Relaxed crystal structures

TlYP2Se6 (P21), relaxed in r2SCAN+rVV10:
{"group": "P2_1", "cell": {"a": 6.766, "b": 7.537, "c": 10.163, "beta": 90.85}, "sites": [["Tl", "2a", 0.1825, 0, 0.4914], ["Y", "2a", 0.2856, 0.7773, 0.9981], ["P", "2a", 0.1867, 0.2862, 0.8225], ["P", "2a", 0.3127, 0.5062, 0.7013], ["Se", "2a", 0.0912, 0.6909, 0.2601], ["Se", "2a", 0.0998, 0.7177, 0.7297], ["Se", "2a", 0.1285, 0.4111, 0.0163], ["Se", "2a", 0.3518, 0.4108, 0.5058], ["Se", "2a", 0.4252, 0.0856, 0.8279], ["Se", "2a", 0.4269, 0.0872, 0.1749]]}

TlSnPTe (Cmc21), relaxed in r2SCAN+rVV10:
{"group": "Cmc2_1", "cell": {"a": 4.067, "b": 18.999, "c": 6.306}, "sites": [["Tl", "4a", 0, 0.9257, 0.406], ["Sn", "4a", 0, 0.2896, -0.0793], ["P", "4a", 0, 0.2862, 0.3251], ["Te", "4a", 0, 0.429, 0.8207]]}

Tl3PTeSe2 (Cm), relaxed in r2SCAN+rVV10:
{"group": "Cm", "cell": {"a": 7.389, "b": 10.008, "c": 6.417, "beta": 120.44}, "sites": [["Tl", "2a", 0.5304, 0, 0.1438], ["Tl", "4b", 0.8894, 0.3159, 0.5949], ["P", "2a", 0.0391, 0, 0.0864], ["Se", "4b", 0.8593, 0.1846, 1.0851], ["Te", "2a", 0.976, 0, 0.6627]]}

TlIn3AsP3 (Pmm2), relaxed in r2SCAN+rVV10:
{"group": "Pmm2", "cell": {"a": 4.215, "b": 8.441, "c": 5.968}, "sites": [["Tl", "1a", 0, 0, 0], ["As", "1c", 0.5, 0, 0.2725], ["In", "2h", 0.5, 0.2583, 0.5168], ["P", "2g", 0, 0.258, 0.7595], ["In", "1b", 0, 0.5, 0.0168], ["P", "1d", 0.5, 0.5, 0.2601]]}

Tl2Se3(PF6)2 (P1), relaxed in r2SCAN+rVV10:
{"group": "P1", "cell": {"a": 5.059, "b": 5.614, "c": 12.061, "alpha": 81.44, "beta": 98.33, "gamma": 92.06}, "sites": [["Tl", "1a", 0.5, 0.422, 0.157], ["Tl", "1a", -0.1549, 0.1026, 0.8406], ["P", "1a", 0.0011, 0.9062, 0.1712], ["P", "1a", 0.344, 0.608, 0.8272], ["F", "1a", 0.012, 0.1514, 0.2278], ["F", "1a", -0.0099, 0.6631, 0.1122], ["F", "1a", 0.2874, 0.8303, 0.2419], ["F", "1a", 0.7144, 0.9831, 0.0973], ["F", "1a", 0.852, 0.7669, 0.2712], ["F", "1a", 0.1483, 0.0469, 0.0692], ["F", "1a", 0.336, 0.8536, 0.8832], ["F", "1a", 0.3536, 0.36, 0.7744], ["F", "1a", 0.6357, 0.5513, 0.9008], ["F", "1a", 0.0519, 0.6613, 0.7572], ["F", "1a", 0.2069, 0.4616, 0.9313], ["F", "1a", 0.4817, 0.7542, 0.7254], ["Se", "1a", 0.2919, 0.3811, 0.4852], ["Se", "1a", 0.5881, 0.1234, 0.4278], ["Se", "1a", 0.9798, 0.1029, 0.56]]}

Tl2Te3(PF6)2 (P1), relaxed in r2SCAN+rVV10:
{"group": "P1", "cell": {"a": 5.56, "b": 5.149, "c": 12.852, "alpha": 85.62, "beta": 98.42, "gamma": 91.94}, "sites": [["Tl", "1a", 0.5, 0.422, 0.147], ["Tl", "1a", 0.8844, 0.1202, 0.8405], ["P", "1a", -0.0041, 0.9112, 0.1537], ["P", "1a", 0.3873, 0.6223, 0.8333], ["F", "1a", -0.0068, 0.1726, 0.2149], ["F", "1a", 1.0003, 0.6515, 0.0913], ["F", "1a", 0.2707, 0.8572, 0.212], ["F", "1a", 0.7221, 0.9666, 0.0931], ["F", "1a", 0.8852, 0.7459, 0.2477], ["F", "1a", 0.1062, 0.079, 0.0587], ["F", "1a", 0.3631, 0.8784, 0.8956], ["F", "1a", 0.4114, 0.3637, 0.7728], ["F", "1a", 0.6657, 0.5916, 0.8923], ["F", "1a", 0.1078, 0.6497, 0.7766], ["F", "1a", 0.2926, 0.4429, 0.9295], ["F", "1a", 0.4817, 0.8001, 0.7382], ["Te", "1a", 0.2961, 0.4388, 0.4879], ["Te", "1a", 0.5908, 0.105, 0.4119], ["Te", "1a", 0.9859, 0.0697, 0.5658]]}

Tl2Se3(PF6)2 (P1), relaxed in HSE06:
{"group": "P1", "cell": {"a": 5.103, "b": 5.972, "c": 13.523, "alpha": 78.83, "beta": 100.55, "gamma": 91.12}, "sites": [["Tl", "1a", 0.5, 0.422, 0.154], ["Tl", "1a", 0.9296, 0.1068, 0.84], ["P", "1a", -0.0039, 0.9167, 0.1581], ["P", "1a", 0.4294, 0.61, 0.8319], ["F", "1a", 0.0161, 0.137, 0.2127], ["F", "1a", 0.9777, 0.6988, 0.1018], ["F", "1a", 0.285, 0.8306, 0.2212], ["F", "1a", 0.7085, 1.0052, 0.0932], ["F", "1a", 0.859, 0.7735, 0.2471], ["F", "1a", 0.133, 0.0617, 0.0673], ["F", "1a", 0.4382, 0.8279, 0.8881], ["F", "1a", 0.4198, 0.3902, 0.7776], ["F", "1a", 0.7218, 0.5323, 0.8954], ["F", "1a", 0.136, 0.6856, 0.7703], ["F", "1a", 0.3016, 0.459, 0.9239], ["F", "1a", 0.5573, 0.7605, 0.7418], ["Se", "1a", 0.2466, 0.3237, 0.4809], ["Se", "1a", 0.5437, 0.1015, 0.424], ["Se", "1a", 0.9419, 0.0616, 0.5462]]}

Tl2Se3(PF6)2 (P-1), relaxed in r2SCAN+rVV10:
{"group": "P-1", "cell": {"a": 5.055, "b": 5.697, "c": 23.407, "alpha": 79.78, "beta": 94.95, "gamma": 89.97}, "sites": [["Tl", "2i", 0.2773, 0.1548, 0.085], ["Tl", "2i", 0.8295, 0.4981, 0.2499], ["P", "2i", 0.7794, 0.6553, 0.0841], ["P", "2i", 0.327, 0.9839, 0.2559], ["F", "2i", 0.8027, 0.8919, 0.114], ["F", "2i", 0.7564, 0.4185, 0.0546], ["F", "2i", 0.0005, 0.5215, 0.1332], ["F", "2i", 0.5595, 0.7889, 0.0352], ["F", "2i", 0.5482, 0.5596, 0.1253], ["F", "2i", 1.0109, 0.752, 0.043], ["F", "2i", 0.3314, 0.2188, 0.2863], ["F", "2i", 0.324, 0.7516, 0.2241], ["F", "2i", 0.604, 0.8929, 0.2923], ["F", "2i", 0.0515, 0.0754, 0.2183], ["F", "2i", 0.1653, 0.8409, 0.3068], ["F", "2i", 0.49, 0.1283, 0.2042], ["Se", "2i", 0.5517, 0.4266, 0.417], ["Se", "2i", 0.8671, 0.1764, 0.3876], ["Se", "2i", 0.2362, 0.1588, 0.4578]]}

Tl2Se3(PF6)2 (P-1), relaxed in r2SCAN+rVV10:
{"group": "P-1", "cell": {"a": 5.06, "b": 5.632, "c": 24.142, "alpha": 81.06, "beta": 99.87, "gamma": 92.04}, "sites": [["Tl", "2i", 0.3392, 0.1715, 0.0772], ["Tl", "2i", 0.6712, 0.8534, 0.4169], ["P", "2i", 0.8449, 0.6514, 0.0871], ["P", "2i", 0.1711, 0.3533, 0.4158], ["F", "2i", 0.8632, 0.8927, 0.1164], ["F", "2i", 0.8257, 0.4125, 0.0561], ["F", "2i", 0.1334, 0.5681, 0.1225], ["F", "2i", 0.5553, 0.7349, 0.0498], ["F", "2i", 0.6985, 0.5101, 0.1365], ["F", "2i", 0.9891, 0.7936, 0.0364], ["F", "2i", 0.1666, 0.6014, 0.4419], ["F", "2i", 0.1754, 0.1032, 0.3904], ["F", "2i", 0.4664, 0.2966, 0.4528], ["F", "2i", 0.8745, 0.4057, 0.3799], ["F", "2i", 0.0391, 0.2118, 0.4683], ["F", "2i", 0.3033, 0.4937, 0.3639], ["Se", "2i", 0.1525, 0.1204, 0.2464], ["Se", "2i", 0.4409, 0.8738, 0.2133], ["Se", "2i", 0.8406, 0.8358, 0.2797]]}
